Relaxed structures: GaAs/AlAs on AlAs(001)

Each layer is strained to the substrate's lattice, and an alloy is one quasirandom cell.

A superlattice of the two layers (Al6As12Ga6), relaxed in r2SCAN:
24
Lattice="4.0058 0 0 0 4.0058 0 0 0 33.9086" pbc="T T T"
Ga 0 0 0.7
As 2.003 0 2.111
Ga 2.003 2.003 3.522
As 0 2.003 4.932
Ga 0 0 6.343
As 2.003 0 7.753
Ga 2.003 2.003 9.163
As 0 2.003 10.572
Ga 0 0 11.982
As 2.003 0 13.391
Ga 2.003 2.003 14.801
As 0 2.003 16.218
Al 0 0 17.627
As 2.003 0 19.041
Al 2.003 2.003 20.457
As 0 2.003 21.872
Al 0 0 23.287
As 2.003 0 24.703
Al 2.003 2.003 26.118
As 0 2.003 27.534
Al 0 0 28.95
As 2.003 0 30.366
Al 2.003 2.003 31.781
As 0 2.003 33.191
